Relaxed point defects in CsNdSe2 (R-3m)

Each is one defect in a periodic cell, named by the atoms that it adds and removes. Nearby atoms may have rearranged, and its site needn't be the most stable one. Unless it was free, the lattice is the bulk crystal's, which may come from another functional.

Nd in place of one Cs atom (Cs11Nd13Se24, charge +1, atomic moments summing to 0.4 μB), relaxed in r2SCAN+rVV10:
48
Lattice="-8.7005 2.5116 -8.3431 -2.1751 -8.7907 -8.3431 -10.8757 1.2558 8.3431" pbc="T T T"
Nd -10.886 -6.276 -16.601
Nd -10.868 -3.778 -12.671
Se -10.876 -6.277 -11.045
Se -6.623 -6.246 -10.965
Se -13.041 -2.576 -10.979
Se -8.723 -2.598 -10.949
Cs -8.76 -5.059 -8.36
Cs -4.428 -4.9 -8.352
Cs -10.972 -1.439 -8.352
Cs -13.019 -5.08 -8.348
Cs -17.228 -5.039 -8.342
Cs -15.224 -1.258 -8.342
Se -8.713 0.214 -6.186
Se -4.23 -7.613 -6.129
Se -19.7 -3.833 -6.134
Se -6.506 -3.759 -5.77
Se -8.777 -7.547 -5.703
Se -15.163 -3.823 -5.703
Se -10.919 -3.838 -5.688
Se -13.123 -0.046 -5.742
Nd -10.856 1.278 -4.315
Nd -6.525 1.268 -4.312
Nd -6.519 -6.289 -4.24
Nd -8.701 -2.553 -4.213
Nd -17.397 -2.502 -4.229
Nd -13.053 -2.498 -4.124
Nd -4.354 -2.523 -4.116
Nd -15.235 1.265 -4.111
Nd -15.221 -6.293 -4.029
Nd -10.904 -6.312 -4.028
Se -10.828 -1.189 -2.663
Se -6.593 -1.202 -2.651
Se -8.626 -4.988 -2.599
Se -15.248 -1.267 -2.581
Se -12.972 2.524 -2.648
Se -13.039 -5.21 -2.188
Se -2.048 -1.186 -2.21
Se -17.511 2.578 -2.238
Cs -10.784 -3.587 -0.002
Cs -17.326 -0.12 -0.008
Cs -12.997 0.032 0.01
Cs -4.53 0.003 -0.007
Cs -8.731 0.059 -0.001
Se -13.031 -2.427 2.603
Se -8.713 -2.449 2.629
Se -15.133 1.22 2.619
Se -10.879 1.252 2.693
Nd -10.882 -1.245 4.325
